Relaxed point defects in AuAg2Li3Ga4Al2O12 (C2/m)

Each is one defect in a periodic cell, named by the atoms that it adds and removes. Nearby atoms may have rearranged, and its site needn't be the most stable one. Unless it was free, the lattice is the bulk crystal's, which may come from another functional.

Zn in place of one Ga atom (Ag10Al10Au5Ga19Li15O60Zn, charge -1), loosely relaxed in r2SCAN:
120
Lattice="7.5771 7.282 0.0012 7.5771 -7.282 0.0012 -0.0113 0 -10.9661" pbc="T T T"
Au 7.565 -7.28 -10.961
Au 7.564 -4.38 -10.959
Ag 5.025 -2.908 -10.956
Ag 12.601 -1.457 -10.955
Ag 5.023 0.001 -10.951
Ag 12.601 1.458 -10.955
Ag 5.025 2.91 -10.956
Au 7.568 4.378 -10.958
O 7.563 -4.376 -8.907
O 7.617 -1.529 -8.943
O 4.885 0.001 -8.852
O 10.177 0 -8.853
O 15.143 0 -8.905
O 7.615 1.531 -8.944
O 7.563 4.377 -8.906
O 4.969 -2.921 -8.831
O 10.165 -2.908 -8.839
O 2.564 -1.466 -8.833
O 12.563 -1.452 -8.828
O 2.563 1.467 -8.834
O 12.563 1.454 -8.828
O 4.969 2.923 -8.833
O 10.164 2.91 -8.839
Ga 6.694 -5.819 -7.87
Ga 9.278 -4.359 -7.864
Ga 6.684 -2.888 -7.873
Al 11.778 -2.91 -7.858
Al 4.209 -1.449 -7.861
Ga 9.272 -1.442 -7.872
Ga 1.707 0 -7.864
Zn 6.695 0.001 -7.905
Al 11.78 0.001 -7.86
Ga 9.272 1.444 -7.872
Al 4.208 1.452 -7.863
Ga 6.683 2.89 -7.872
Al 11.777 2.912 -7.858
Ga 9.279 4.36 -7.863
Ga 6.693 5.821 -7.869
O 8.388 -5.828 -6.795
O 5.833 -4.379 -6.815
O 3.397 -2.926 -6.808
O 8.393 -2.917 -6.795
O 5.782 -1.524 -6.779
O 11.007 -1.458 -6.815
O 3.397 0.001 -6.798
O 8.497 0.001 -6.766
O 13.414 0.001 -6.812
O 5.781 1.526 -6.78
O 11.006 1.459 -6.814
O 3.396 2.928 -6.809
O 8.392 2.918 -6.794
O 5.833 4.381 -6.814
O 8.387 5.829 -6.794
Li 7.565 -4.355 -5.498
Li 5.001 -2.901 -5.513
Li 10.131 -2.903 -5.494
Li 2.572 -1.458 -5.489
Li 12.577 -1.459 -5.5
Li 7.541 -1.419 -5.546
Li -0.003 0.002 -5.492
Li 5.041 0.006 -5.548
Li 10.125 0 -5.505
Li 7.554 1.436 -5.541
Li 2.571 1.459 -5.49
Li 12.578 1.459 -5.5
Li 5.002 2.902 -5.514
Li 10.137 2.906 -5.492
Li 7.564 4.361 -5.496
O 6.75 -5.826 -4.158
O 6.749 -2.917 -4.157
O 6.747 0 -4.172
O 11.733 0.001 -4.152
O 6.75 2.918 -4.157
O 6.75 5.828 -4.157
O 9.309 -4.37 -4.148
O 11.729 -2.91 -4.15
O 4.147 -1.457 -4.145
O 9.315 -1.459 -4.147
O 1.73 0.001 -4.146
O 4.147 1.458 -4.147
O 9.313 1.461 -4.149
O 11.729 2.912 -4.15
O 9.309 4.372 -4.146
Ga 8.452 -5.823 -3.092
Ga 5.86 -4.367 -3.1
Al 3.364 -2.911 -3.106
Ga 8.45 -2.911 -3.099
Ga 5.861 -1.455 -3.106
Al 10.94 -1.456 -3.109
Al 3.367 0.001 -3.107
Ga 8.45 0 -3.109
Ga 13.439 0.001 -3.098
Ga 5.861 1.456 -3.107
Al 10.94 1.457 -3.109
Al 3.364 2.913 -3.108
Ga 8.45 2.913 -3.097
Ga 5.86 4.369 -3.1
Ga 8.452 5.825 -3.091
O 7.577 -4.369 -2.053
O 4.985 -2.913 -2.126
O 10.164 -2.913 -2.14
O 2.586 -1.455 -2.137
O 7.576 -1.452 -2.067
O 12.561 -1.455 -2.126
O -0.001 0.001 -2.053
O 4.989 0.001 -2.126
O 10.163 0.001 -2.145
O 2.586 1.457 -2.138
O 7.575 1.453 -2.067
O 12.56 1.457 -2.126
O 4.985 2.914 -2.127
O 10.164 2.915 -2.139
O 7.576 4.371 -2.052
Ag 10.124 -2.915 -0.004
Ag 2.543 -1.456 -0.001
Au 7.583 -1.465 -0.007
Ag 10.121 0.001 -0.012
Ag 2.543 1.455 -0.001
Au 7.589 1.473 -0.007
Ag 10.123 2.915 -0.004

Zn in place of one Ga atom (Ag10Al10Au5Ga19Li15O60Zn, charge +1), loosely relaxed in r2SCAN:
120
Lattice="7.5771 7.282 0.0012 7.5771 -7.282 0.0012 -0.0113 0 -10.9661" pbc="T T T"
Ag 10.109 -2.891 -10.961
Au 7.591 -4.409 -10.939
Au 7.544 -1.487 -10.931
Ag 12.593 -1.457 -10.946
Ag 5.001 -0.008 -10.894
Au 7.539 1.445 -10.938
Ag 5.035 2.929 -10.943
O 14.992 -0.008 -8.982
O 2.658 1.58 -8.982
O 5.051 -3.082 -8.881
O 2.682 -1.636 -8.926
O 7.51 -1.511 -8.871
O 7.49 1.393 -8.879
O 12.436 1.408 -8.885
O 7.548 4.336 -8.923
O 7.62 -4.498 -8.831
O 10.151 -2.875 -8.837
O 12.543 -1.459 -8.804
O 10.099 -0.028 -8.83
O 4.996 2.931 -8.824
O 10.107 2.863 -8.832
O 4.828 -0.052 -8.679
Zn 1.692 -0.074 -8.406
Ga 6.527 -5.884 -8.041
Al 4.27 -1.693 -8.03
Ga 9.369 -4.371 -7.893
Al 11.787 -2.885 -7.85
Al 11.723 -0.037 -7.859
Ga 9.23 1.416 -7.864
Al 4.156 1.544 -7.876
Al 11.722 2.836 -7.87
Ga 6.673 2.895 -7.856
Ga 9.245 4.337 -7.861
Ga 6.705 5.796 -7.85
Ga 6.721 -2.998 -7.836
Ga 9.249 -1.474 -7.849
Ga 6.625 -0.041 -7.814
O 3.433 -2.935 -6.858
O 5.863 -4.468 -6.842
O 8.396 -3.003 -6.782
O 5.759 -1.531 -6.827
O 10.976 -1.439 -6.791
O 8.343 -0.053 -6.778
O 13.442 0.022 -6.838
O 5.746 1.418 -6.786
O 10.971 1.429 -6.809
O 8.361 2.849 -6.794
O 3.452 3.015 -6.817
O 5.831 4.363 -6.797
O 8.365 5.721 -6.825
O 2.884 0.464 -6.701
O 1.488 1.209 -6.688
Li 4.937 -2.857 -5.478
Li 10.177 -2.872 -5.46
Li 12.596 -1.461 -5.466
Li 2.415 -1.393 -5.52
Li 0.141 -0.085 -5.54
Li 10.159 0.004 -5.457
Li 12.62 1.445 -5.498
Li 5.038 2.949 -5.473
Li 10.126 2.892 -5.464
Li 7.565 4.364 -5.491
Li 7.535 -4.24 -5.376
Li 7.637 -1.44 -5.407
Li 5.139 0.046 -5.363
Li 7.609 1.471 -5.432
Li 2.666 1.689 -5.286
O 6.78 -5.788 -4.194
O 4.167 -1.415 -4.186
O 11.739 0.015 -4.162
O 11.737 2.938 -4.178
O 9.315 4.38 -4.169
O 6.76 5.836 -4.175
O 9.324 -4.326 -4.125
O 6.773 -2.881 -4.148
O 11.742 -2.892 -4.133
O 9.315 -1.438 -4.126
O 1.739 0.012 -4.138
O 6.763 0.015 -4.138
O 4.187 1.489 -4.127
O 9.312 1.467 -4.146
O 6.758 2.921 -4.138
Ga 8.456 -5.808 -3.106
Ga 5.871 -4.347 -3.113
Al 3.367 -2.896 -3.137
Ga 5.869 -1.434 -3.077
Al 10.961 -1.431 -3.089
Al 3.377 0.014 -3.117
Ga 8.466 0.02 -3.062
Ga 13.454 0.015 -3.132
Ga 5.876 1.481 -3.05
Al 10.953 1.477 -3.116
Ga 8.461 2.931 -3.084
Al 3.388 2.952 -3.067
Ga 5.878 4.394 -3.085
Ga 8.461 5.838 -3.103
Ga 8.468 -2.888 -3.046
O 4.984 -2.894 -2.156
O 2.603 -1.445 -2.17
O 2.596 1.475 -2.163
O 12.582 1.477 -2.165
O 7.584 -7.264 -2.09
O 10.182 -2.883 -2.113
O 12.582 -1.427 -2.122
O 4.99 0.014 -2.106
O 10.184 0.025 -2.132
O 5.001 2.943 -2.099
O 10.179 2.931 -2.149
O 7.594 4.391 -2.054
O 7.582 -4.354 -2.039
O 7.582 -1.439 -2.022
O 7.59 1.472 -2.027
Ag 2.56 -1.496 -0.075
Au 15.11 -0.009 -0.061
Ag 12.573 1.441 -0.051
Ag 2.574 1.486 -0.087
Ag 5.051 -2.963 -0.046
Ag 10.094 -0.005 -0.002
Ag 10.094 2.894 -0.011
Au 7.587 4.365 -0.002
